Relaxed structures from a DFT study of these cases:
- Sn on Ga's site with added H near the interface of amorphous HfO2 on amorphous InGa3Zn2O8
- Sn on Ga's site near the interface of amorphous HfO2 on amorphous InGa3Zn2O8

They can include metastable forms and reference structures, such as a clean host or a free molecule. Learned potentials proposed many of the starting structures, and made any amorphous part.

A periodic cell (Ga29Hf40In10O160SnZn20, charge +1), relaxed in HSE06:
260
Lattice="11 0 0 0 11 0 0 0 25.96" pbc="T T T"
O 6.23 8.436 0.012
Ga 0.862 4.862 0.147
O 0.629 1.352 0.395
Ga 1.792 9.386 0.549
O 4.273 0.004 0.657
O 4.503 5.763 0.738
O 10.274 5.864 0.925
O 0.444 8.148 0.864
O 3.418 8.473 0.902
Zn 4.76 1.901 0.972
In 9.758 2.455 1.093
O 7.725 9.974 1.278
O 1.818 5.528 1.638
Zn 7.293 0.857 1.657
O 7.177 5.854 1.712
Zn 7.058 7.977 1.745
In 9.795 9.826 1.787
Zn 5.681 4.583 2.043
O 1.066 10.398 1.958
Ga 1.412 1.306 2.133
O 6.22 2.634 2.115
Ga 4.489 9.783 2.073
O 3.156 2.043 2.182
Ga 0.517 6.792 2.243
O 8.987 7.784 2.32
O 0.594 3.034 2.394
In 3.465 6.768 2.434
O 9.343 0.876 2.463
Ga 8.901 5.645 2.515
O 8.935 3.755 2.559
Zn 2.598 3.859 2.682
O 5.778 0.066 2.945
O 5.207 8.086 2.854
O 1.732 7.859 3.134
O 4.211 4.909 3.363
O 10.599 5.822 3.53
O 3.364 10.178 3.485
Zn 7.548 2.89 3.565
Zn 4.059 1.028 3.69
Ga 1.536 9.666 3.716
Ga 0.13 4.085 3.864
O 10.283 9.661 3.948
O 1.171 0.765 4.095
O 8.233 6.061 4.338
In 9.021 8.011 4.424
Ga 6.739 10.654 4.424
In 10.084 0.802 4.48
O 1.864 4.275 4.567
Ga 5.416 7.889 4.7
O 7.074 8.893 4.679
O 8.027 0.936 4.949
O 3.472 6.886 4.882
O 10.23 2.973 5.027
O 6.584 3.55 5.05
Ga 3.436 5.038 5.143
O 3.692 1.989 5.262
Ga 7.165 5.18 5.484
O 1.614 9.293 5.569
O 5.911 6.465 5.716
O 5.836 0.225 5.929
In 1.911 1.311 6.006
Ga 2.736 8.001 6.112
Zn 5.069 2.914 6.168
O 4.546 8.682 6.336
O 9.772 7.984 6.38
O 10.81 0.384 6.583
Ga 7.395 1.051 6.737
Zn 0.054 9.409 6.68
Ga 10.444 3.379 6.787
O 4.075 4.544 6.829
Ga 4.711 10.377 7.075
O 7.891 5.109 7.235
O 1.084 2.723 7.306
O 10.552 5.159 7.261
O 3.011 0.024 7.37
Zn 5.58 7.219 7.412
O 6.318 2.296 7.561
O 9.107 2.362 7.612
Sn 9.099 6.632 7.602
O 2.047 7.381 7.699
O 8.298 10.766 7.778
O 7.393 7.686 8.147
Ga 9.881 0.679 8.204
Zn 1.004 5.802 8.256
O 5.77 10.404 8.561
In 7.66 3.552 8.707
O 0.427 9.775 8.662
Ga 4.195 4.641 8.767
O 4.536 6.658 8.912
Ga 7.419 9.442 8.85
Ga 2.207 10.344 8.887
Zn 1.774 2.634 9.031
O 3.772 2.848 9.149
Zn 5.449 1.507 9.173
O 10.228 6.871 9.261
O 5.997 4.629 9.535
Ga 2.833 7.384 9.45
O 2.386 5.429 9.6
O 3.451 9.17 9.567
O 1.944 0.772 9.963
O 9.889 0.962 10.037
O 7.149 2.029 10.113
Ga 10.745 8.72 10.055
O 8.936 9.288 10.098
In 6.248 6.603 10.254
O 8.843 4.144 10.449
O 6.404 8.807 10.441
O 1.347 7.809 10.612
Ga 9.538 5.836 10.738
Ga 4.843 9.857 10.691
O 4.812 0.671 10.764
O 1.106 3.132 10.76
Ga 8.3 0.922 11.026
Zn 0.486 0.448 11.139
O 8.113 6.845 11.105
In 3.314 1.97 11.217
Ga 1.838 4.769 11.432
Zn 7.245 3.451 11.599
O 3.532 3.986 11.699
O 10.968 5.298 11.707
Ga 7.935 8.796 11.657
O 0.089 9.582 11.843
O 5.045 6.647 11.921
In 10.287 3.123 12.071
O 7.681 10.659 12.196
O 4.536 9.347 12.4
O 8.366 2.079 12.509
Ga 1.143 7.997 12.504
Ga 4.696 5.022 12.575
O 10.981 1.263 12.818
O 2.107 6.278 12.826
O 2.797 0.911 12.914
O 6.218 4.107 12.99
Zn 5.706 8.041 13.222
O 1.263 3.682 13.341
O 7.614 8.194 13.333
O 10.59 7.377 13.395
Zn 10.39 10.397 13.471
Zn 3.45 10.194 13.632
O 9.696 4.189 13.822
Hf 0.254 5.495 13.892
O 2.108 8.589 14.05
Hf 7.409 0.779 14.106
Hf 1.559 1.894 14.123
O 4.295 5.211 14.412
Zn 8.923 7.436 14.538
O 5.725 2.005 14.729
Hf 3.183 6.908 14.728
O 8.933 10.666 14.725
O 4.925 7.915 14.984
Hf 5.754 3.996 15.073
O 0.556 10.808 15.05
O 8.458 2.113 15.341
O 6.128 10.592 15.266
O 1.663 5.662 15.378
O 3.015 2.4 15.504
O 3.299 10.551 15.525
O 7.343 5.035 15.612
O 10.082 5.926 15.623
O 0.373 2.211 15.751
Hf 9.149 4.059 15.834
Hf 9.942 0.84 16.106
Hf 4.598 0.955 16.127
O 7.963 7.885 16.153
Hf 1.568 9.448 16.166
Hf 6.169 8.842 16.444
O 2.707 7.672 16.602
O 10.997 8.095 16.706
O 5.412 3.95 17.051
O 10.962 4.112 17.079
Hf 0.683 6.19 17.095
Hf 1.825 2.981 17.156
O 10.122 10.372 17.489
O 5.949 1.199 17.61
O 5.493 7.175 17.568
O 8.45 4.263 17.739
Hf 9.137 8.483 17.745
Hf 6.855 5.603 17.824
O 9.53 1.829 17.875
O 3.5 1.866 17.886
O 4.936 9.707 17.907
O 7.49 9.681 17.9
O 2.152 10.081 17.896
O 2.18 4.818 18.014
Hf 3.688 8.068 18.442
O 1.054 1.76 18.549
O 8.247 6.836 18.687
Hf 5.275 2.823 18.808
Hf 10.064 3.642 18.922
O 10.759 5.755 18.925
O 1.664 7.502 18.989
Hf 10.081 0.413 19.242
Hf 6.412 10.932 19.21
Hf 2.68 0.488 19.315
O 6.109 4.731 19.448
O 10.138 8.426 19.544
O 3.839 6.432 19.665
O 6.913 2.082 19.799
Hf 1.784 5.613 19.925
O 4.631 0.929 19.981
O 3.271 9.409 20.085
O 8.367 10.799 20.101
O 0.781 10.779 20.173
O 0.745 3.884 20.322
O 8.881 4.522 20.305
O 9.891 2.065 20.443
O 4.192 3.439 20.436
Hf 9.461 6.507 20.457
Hf 0.966 8.766 20.508
O 6.139 9.747 20.91
O 2.375 1.585 21.124
Hf 4.732 5.326 21.186
Hf 7.565 3.285 21.271
O 0.409 6.789 21.274
O 8.054 7.69 21.325
Hf 0.575 2.267 21.52
O 2.658 5.601 21.749
Hf 8.095 9.635 21.789
Hf 4.377 9.055 21.863
O 10.267 9.464 21.924
Hf 4.211 2.009 21.997
O 6.624 4.928 21.997
O 5.277 7.187 22.01
O 2.28 8.446 22.135
O 6.217 2.163 22.509
O 9.122 5.752 22.525
O 4.252 10.97 22.526
O 8.689 2.807 22.896
O 4.23 3.974 22.896
Hf 7.217 6.704 22.956
O 0.494 3.454 23.117
Hf 1.628 6.781 23.068
O 0.427 0.935 23.23
O 7.115 8.751 23.443
O 8.663 10.748 23.472
Hf 10.658 10.153 23.724
Hf 9.685 4.335 23.811
O 3.171 1.716 24.014
O 0.352 8.222 23.983
O 4.241 8.931 24.01
Hf 7.099 2.243 24.402
O 3.083 6.36 24.414
O 0.289 5.8 24.489
O 5.772 5.984 24.473
Hf 3.931 10.87 24.555
O 6.09 0.339 24.712
Hf 1.276 2.167 24.668
Hf 4.131 4.496 24.768
O 8.399 6.775 24.773
O 8.027 4.007 24.976
O 1.923 10.334 24.964
Hf 7.49 9.941 25.108
Hf 4.604 7.47 25.349
O 5.42 3.036 25.403
Hf 10.18 7.372 25.381
O 10.67 3.504 25.512
O 2.324 3.823 25.461
O 9.604 9.447 25.48
Zn 7.228 5.536 25.792
O 8.227 1.38 25.887

A periodic cell (Ga29Hf40In10O160SnZn20, net moment 1 μB), relaxed in HSE06:
260
Lattice="11 0 0 0 11 0 0 0 25.96" pbc="T T T"
O 6.227 8.443 0.029
Ga 0.892 4.872 0.123
O 0.639 1.365 0.388
Ga 1.781 9.39 0.546
O 4.274 0 0.644
O 4.511 5.76 0.738
O 10.266 5.888 0.86
O 0.366 8.187 0.887
O 3.392 8.461 0.891
Zn 4.785 1.894 0.986
In 9.771 2.44 1.085
O 7.783 9.937 1.28
O 1.79 5.563 1.622
Zn 7.329 0.835 1.688
O 7.171 5.835 1.755
Zn 7.045 8.007 1.796
In 9.828 9.818 1.8
O 1.091 10.416 1.941
Ga 1.426 1.319 2.14
O 6.243 2.623 2.132
Zn 5.678 4.551 2.1
Ga 4.49 9.784 2.064
O 3.169 2.053 2.171
Ga 8.982 5.645 2.267
Ga 0.513 6.819 2.261
O 0.599 3.054 2.393
O 8.919 7.685 2.449
O 9.351 0.882 2.462
O 8.937 3.782 2.522
In 3.462 6.762 2.459
Zn 2.587 3.853 2.713
O 5.198 8.086 2.84
O 5.802 0.045 2.925
O 1.724 7.878 3.13
O 4.193 4.899 3.365
O 10.501 5.817 3.477
O 3.373 10.19 3.468
Zn 7.598 2.877 3.587
Zn 4.077 1.03 3.689
Ga 1.541 9.695 3.723
Ga 0.101 4.096 3.872
O 10.341 9.662 3.899
O 1.192 0.783 4.082
Ga 6.753 10.646 4.428
In 10.105 0.802 4.5
In 9.096 8.046 4.529
O 1.835 4.341 4.551
O 7.092 8.873 4.64
Ga 5.424 7.898 4.695
O 8.035 0.947 4.931
O 3.439 6.886 4.868
O 10.204 2.975 5.018
O 6.634 3.579 5.053
O 3.701 2.021 5.237
Ga 3.437 5.043 5.171
O 8.617 6.186 5.358
O 5.862 6.4 5.623
O 1.686 9.35 5.571
Ga 7.171 5.143 5.704
O 5.853 0.219 5.928
In 1.946 1.297 6.028
Ga 2.75 8.006 6.122
Zn 5.087 2.912 6.17
O 4.572 8.666 6.325
O 9.859 8.187 6.482
O 10.845 0.43 6.588
Ga 7.426 1.069 6.742
Ga 10.459 3.355 6.791
O 4.094 4.53 6.844
Zn 0.179 9.478 6.757
Ga 4.741 10.357 7.084
O 1.118 2.74 7.294
O 10.532 5.121 7.273
O 3.051 0.03 7.409
Sn 9.077 6.612 7.378
Zn 5.624 7.176 7.373
O 7.694 5.117 7.522
O 6.312 2.285 7.569
O 9.104 2.348 7.613
O 2.048 7.402 7.708
O 8.313 10.78 7.783
O 7.396 7.72 8.059
Ga 9.897 0.674 8.226
Zn 0.93 5.865 8.301
O 5.787 10.398 8.575
O 0.458 9.844 8.721
In 7.658 3.503 8.786
Ga 4.196 4.617 8.808
Ga 7.445 9.422 8.822
O 4.562 6.62 8.884
Ga 2.254 10.363 8.942
Zn 1.749 2.641 9.043
Zn 5.44 1.462 9.161
O 3.752 2.824 9.161
O 10.21 6.87 9.184
Ga 2.856 7.37 9.446
O 2.381 5.44 9.608
O 3.476 9.152 9.596
O 5.939 4.544 9.728
O 1.957 0.789 10.015
Ga 10.735 8.679 10.007
O 9.882 0.985 10.068
O 7.132 1.974 10.135
O 8.944 9.293 10.099
In 6.263 6.572 10.235
O 6.42 8.779 10.436
O 8.853 4.105 10.518
O 1.344 7.81 10.602
Ga 9.545 5.829 10.65
Ga 4.877 9.836 10.702
O 4.824 0.651 10.78
O 1.054 3.158 10.753
Ga 8.292 0.885 11.047
Zn 0.47 0.434 11.149
O 8.126 6.827 11.091
In 3.341 1.968 11.216
Ga 1.811 4.782 11.413
Zn 7.182 3.428 11.599
Ga 7.946 8.759 11.645
O 3.495 3.983 11.719
O 10.957 5.346 11.701
O 5.045 6.65 11.912
O 0.085 9.582 11.853
In 10.248 3.125 12.04
O 7.693 10.622 12.223
O 4.558 9.355 12.421
O 8.315 2.056 12.535
Ga 4.688 5.024 12.55
Ga 1.132 8.016 12.493
O 10.975 1.28 12.838
O 2.098 6.303 12.831
O 2.816 0.937 12.938
O 6.192 4.097 13.016
Zn 5.707 8.024 13.218
O 1.26 3.712 13.342
O 7.612 8.166 13.329
O 10.601 7.409 13.438
Zn 10.376 10.385 13.471
Zn 3.448 10.205 13.626
O 9.694 4.179 13.822
Hf 0.236 5.51 13.872
Hf 7.413 0.78 14.102
Hf 1.56 1.935 14.1
O 2.112 8.606 14.052
O 4.271 5.213 14.399
Zn 8.925 7.453 14.535
O 5.729 2.003 14.742
Hf 3.17 6.908 14.709
O 8.92 10.658 14.74
O 4.922 7.905 14.988
Hf 5.712 3.994 15.071
O 0.52 10.764 15.065
O 8.474 2.11 15.349
O 6.113 10.588 15.276
O 1.647 5.671 15.366
O 3.035 2.425 15.505
O 3.288 10.559 15.529
O 7.311 5.028 15.62
O 10.064 5.926 15.623
O 0.417 2.166 15.77
Hf 9.122 4.068 15.817
Hf 9.945 0.829 16.106
Hf 4.596 0.951 16.124
O 7.956 7.882 16.155
Hf 1.573 9.439 16.152
Hf 6.162 8.838 16.431
O 2.704 7.662 16.601
O 10.99 8.091 16.716
O 5.399 3.954 17.066
O 10.952 4.096 17.061
Hf 0.667 6.182 17.075
Hf 1.828 2.969 17.153
O 10.095 10.369 17.506
O 5.948 1.198 17.614
O 5.489 7.173 17.575
O 8.443 4.261 17.74
Hf 9.129 8.479 17.744
Hf 6.844 5.597 17.821
O 9.536 1.826 17.882
O 3.495 1.854 17.889
O 4.929 9.706 17.903
O 7.477 9.67 17.906
O 2.143 10.074 17.897
O 2.17 4.814 18.005
Hf 3.686 8.066 18.431
O 1.054 1.758 18.567
O 8.241 6.829 18.689
Hf 5.272 2.818 18.809
Hf 10.059 3.64 18.909
O 10.756 5.75 18.917
O 1.665 7.501 18.99
Hf 10.081 0.415 19.247
Hf 6.407 10.926 19.203
Hf 2.676 0.48 19.314
O 6.109 4.727 19.457
O 10.136 8.415 19.545
O 3.838 6.426 19.66
O 6.913 2.081 19.802
Hf 1.785 5.611 19.91
O 4.629 0.926 19.985
O 3.275 9.407 20.081
O 8.362 10.798 20.098
O 0.78 10.771 20.178
O 0.743 3.889 20.318
O 8.883 4.52 20.307
O 4.187 3.435 20.435
O 9.883 2.069 20.452
Hf 9.461 6.505 20.45
Hf 0.967 8.758 20.496
O 6.137 9.742 20.91
O 2.372 1.583 21.129
Hf 4.737 5.321 21.179
Hf 7.571 3.281 21.269
O 0.411 6.785 21.27
O 8.051 7.686 21.324
Hf 0.575 2.28 21.514
O 2.661 5.589 21.738
Hf 8.089 9.635 21.784
Hf 4.376 9.05 21.858
O 10.256 9.463 21.915
Hf 4.212 2.003 21.993
O 6.629 4.924 22
O 5.28 7.183 22.006
O 2.291 8.438 22.122
O 6.22 2.158 22.509
O 9.127 5.759 22.532
O 4.25 10.964 22.522
O 8.685 2.819 22.91
O 4.238 3.972 22.896
Hf 7.218 6.701 22.955
O 0.486 3.462 23.116
Hf 1.645 6.773 23.053
O 0.423 0.947 23.225
O 7.131 8.744 23.453
O 8.651 10.767 23.451
Hf 10.652 10.165 23.702
Hf 9.677 4.342 23.826
O 3.17 1.712 24.007
O 0.374 8.234 23.956
O 4.246 8.925 24.009
Hf 7.103 2.232 24.404
O 3.092 6.358 24.408
O 0.307 5.809 24.475
O 5.774 5.989 24.471
Hf 3.927 10.864 24.552
O 6.087 0.334 24.703
Hf 1.281 2.173 24.661
Hf 4.148 4.495 24.769
O 8.399 6.746 24.786
O 8.029 3.998 25.007
O 1.916 10.328 24.953
Hf 7.494 9.945 25.108
Hf 10.183 7.394 25.326
O 5.43 3.029 25.399
O 2.337 3.825 25.448
Hf 4.6 7.472 25.366
O 9.597 9.44 25.422
O 10.681 3.521 25.517
Zn 7.184 5.525 25.806
O 8.228 1.345 25.879

A periodic cell (Ga30Hf40In10O160Zn20), relaxed in r2SCAN:
260
Lattice="11 0 0 0 11 0 0 0 25.96" pbc="T T T"
O 6.235 8.418 0.042
Ga 0.894 4.856 0.137
O 0.639 1.344 0.388
Ga 1.782 9.376 0.546
O 4.273 10.987 0.659
O 4.528 5.742 0.752
O 10.265 5.868 0.876
O 0.374 8.165 0.891
O 3.397 8.445 0.899
Zn 4.792 1.88 0.991
In 9.767 2.426 1.097
O 7.753 9.926 1.315
O 1.809 5.546 1.631
Zn 7.321 0.831 1.721
O 7.175 5.829 1.778
Zn 7.05 7.989 1.812
In 9.815 9.779 1.82
O 1.085 10.395 1.948
Ga 1.427 1.303 2.139
Zn 5.683 4.538 2.092
Ga 4.493 9.77 2.076
O 3.177 2.037 2.178
O 6.24 2.613 2.155
Ga 8.986 5.635 2.312
Ga 0.524 6.802 2.265
O 0.604 3.043 2.391
O 9.351 0.856 2.469
O 8.927 3.764 2.545
In 3.471 6.749 2.467
O 8.925 7.679 2.47
Zn 2.601 3.839 2.714
O 5.209 8.076 2.847
O 5.796 0.044 2.951
O 1.724 7.867 3.146
O 4.212 4.879 3.375
O 10.534 5.794 3.481
O 3.376 10.17 3.487
Zn 7.581 2.905 3.623
Zn 4.081 1.017 3.702
Ga 1.534 9.681 3.73
Ga 0.12 4.078 3.889
O 10.326 9.631 3.936
O 1.189 0.76 4.072
In 10.096 0.777 4.507
Ga 6.746 10.642 4.46
O 1.858 4.319 4.554
In 9.08 7.996 4.588
Ga 5.421 7.888 4.705
O 7.084 8.869 4.667
O 8.027 0.949 4.938
O 3.446 6.883 4.871
O 10.22 2.938 5.014
O 6.634 3.572 5.105
O 3.686 1.997 5.248
Ga 3.458 5.032 5.178
O 8.662 6.087 5.267
O 5.865 6.385 5.626
O 1.661 9.348 5.583
Ga 7.204 5.15 5.746
O 5.854 0.233 5.955
In 1.929 1.228 6.029
Ga 2.744 8.009 6.126
Zn 5.076 2.884 6.183
O 4.561 8.681 6.317
O 10.832 0.352 6.559
O 9.779 8.072 6.564
Zn 0.112 9.367 6.741
Ga 7.454 1.087 6.769
Ga 10.457 3.334 6.791
O 4.096 4.511 6.844
Ga 4.743 10.362 7.11
O 10.592 5.099 7.203
O 1.091 2.656 7.305
Ga 9.207 6.454 7.262
O 3.04 0.008 7.415
Zn 5.612 7.193 7.357
O 7.826 5.16 7.523
O 6.312 2.296 7.579
O 9.099 2.291 7.584
O 2.018 7.436 7.708
O 8.311 10.746 7.783
Ga 9.927 0.599 8.228
O 7.274 7.669 8.199
Zn 0.892 5.885 8.315
O 5.771 10.425 8.606
O 0.408 9.858 8.692
In 7.683 3.529 8.76
Ga 4.209 4.631 8.813
Ga 7.43 9.397 8.833
O 4.527 6.603 8.85
Ga 2.223 10.336 8.942
Zn 1.754 2.644 9.035
O 3.759 2.833 9.146
O 10.212 6.841 9.128
Zn 5.449 1.479 9.178
Ga 2.852 7.366 9.443
O 2.351 5.452 9.603
O 3.482 9.149 9.574
O 5.973 4.565 9.697
Ga 10.696 8.617 9.933
O 1.951 0.773 10.006
O 9.908 1.002 10.057
O 7.156 1.981 10.116
In 6.362 6.64 10.096
O 8.953 9.3 10.1
O 8.877 4.112 10.49
O 6.435 8.849 10.496
Ga 9.561 5.847 10.603
O 1.326 7.845 10.58
Ga 4.867 9.865 10.703
O 4.827 0.685 10.808
O 1.12 3.145 10.764
Ga 8.313 0.892 11.037
O 8.166 6.84 11.145
Zn 0.479 0.415 11.16
In 3.318 2.001 11.217
Ga 1.831 4.81 11.417
Zn 7.193 3.447 11.563
O 3.534 4.033 11.687
O 10.965 5.339 11.681
Ga 7.973 8.765 11.674
O 5.109 6.692 11.803
O 0.071 9.602 11.874
In 10.257 3.139 12.012
O 7.745 10.637 12.241
O 4.489 9.345 12.406
O 8.322 2.081 12.522
Ga 4.755 5.082 12.476
Ga 1.115 8.06 12.482
O 10.974 1.298 12.836
O 2.096 6.348 12.811
O 2.82 0.955 12.948
O 6.23 4.128 12.989
Zn 5.688 8.029 13.17
O 1.286 3.741 13.33
O 10.582 7.422 13.423
O 7.588 8.203 13.367
Zn 10.345 10.394 13.474
Zn 3.447 10.226 13.642
O 9.705 4.187 13.815
Hf 0.231 5.533 13.858
Hf 7.419 0.807 14.092
Hf 1.558 1.964 14.094
O 2.093 8.632 14.065
O 4.286 5.263 14.332
Zn 8.912 7.455 14.535
O 5.73 2.031 14.708
Hf 3.165 6.933 14.691
O 8.907 10.665 14.762
Hf 5.7 4.025 15.033
O 4.914 7.943 14.961
O 0.505 10.775 15.061
O 8.475 2.132 15.345
O 6.106 10.616 15.266
O 1.647 5.68 15.354
O 3.043 2.468 15.496
O 3.285 10.59 15.537
O 7.304 5.057 15.595
O 10.056 5.954 15.615
O 0.424 2.172 15.775
Hf 9.111 4.093 15.801
Hf 9.942 0.844 16.111
Hf 4.598 0.992 16.105
Hf 1.56 9.459 16.145
O 7.938 7.871 16.163
Hf 6.156 8.862 16.407
O 2.695 7.671 16.599
O 10.982 8.111 16.709
O 5.388 3.959 17.032
O 10.947 4.116 17.051
Hf 0.671 6.207 17.065
Hf 1.829 2.99 17.151
O 10.107 10.385 17.515
O 5.949 1.216 17.605
O 5.467 7.193 17.551
O 8.431 4.28 17.728
Hf 9.126 8.495 17.739
Hf 6.839 5.636 17.791
O 9.518 1.838 17.891
O 3.492 1.87 17.888
O 4.933 9.722 17.911
O 7.483 9.701 17.89
O 2.138 10.089 17.9
O 2.175 4.831 18.009
Hf 3.679 8.089 18.421
O 1.044 1.789 18.579
O 8.229 6.85 18.691
Hf 5.275 2.848 18.79
Hf 10.047 3.656 18.896
O 10.747 5.77 18.906
O 1.652 7.52 18.988
Hf 6.399 10.937 19.195
Hf 10.063 0.425 19.258
Hf 2.67 0.497 19.312
O 6.072 4.779 19.419
O 10.128 8.436 19.547
O 3.835 6.464 19.67
O 6.914 2.107 19.792
Hf 1.78 5.627 19.909
O 4.628 0.934 19.988
O 3.259 9.427 20.088
O 8.347 10.81 20.114
O 0.767 10.793 20.19
O 0.728 3.909 20.325
O 8.864 4.537 20.292
O 4.183 3.442 20.424
Hf 9.456 6.513 20.446
O 9.847 2.092 20.468
Hf 0.964 8.774 20.499
O 6.127 9.737 20.908
O 2.369 1.596 21.137
Hf 4.749 5.324 21.157
Hf 7.614 3.252 21.28
O 0.404 6.794 21.273
O 8.043 7.687 21.329
Hf 0.565 2.293 21.511
O 2.663 5.586 21.738
Hf 8.074 9.637 21.796
Hf 4.368 9.044 21.854
O 10.24 9.468 21.925
Hf 4.219 2.002 21.982
O 6.643 4.904 21.982
O 5.285 7.175 22.019
O 2.287 8.439 22.134
O 6.233 2.138 22.51
O 9.133 5.745 22.53
O 4.245 10.959 22.521
O 8.705 2.798 22.939
O 4.249 3.966 22.893
Hf 7.22 6.682 22.956
O 0.49 3.466 23.123
Hf 1.643 6.765 23.054
O 0.418 0.939 23.223
O 7.138 8.728 23.476
O 8.636 10.776 23.471
Hf 10.638 10.165 23.714
Hf 9.675 4.346 23.847
O 3.177 1.71 24.013
O 0.36 8.228 23.96
O 4.252 8.916 24.016
Hf 7.112 2.208 24.409
O 3.091 6.343 24.415
O 0.312 5.8 24.487
O 5.78 5.967 24.477
Hf 3.928 10.859 24.553
O 6.075 0.32 24.71
Hf 1.282 2.159 24.659
Hf 4.151 4.473 24.769
O 8.404 6.703 24.792
O 8.024 3.978 25.034
O 1.915 10.318 24.953
Hf 7.484 9.937 25.134
Hf 10.18 7.378 25.335
O 5.434 3.008 25.412
Hf 4.604 7.457 25.363
O 10.681 3.506 25.526
O 2.341 3.811 25.461
O 9.584 9.429 25.452
Zn 7.178 5.507 25.829
O 8.217 1.312 25.901
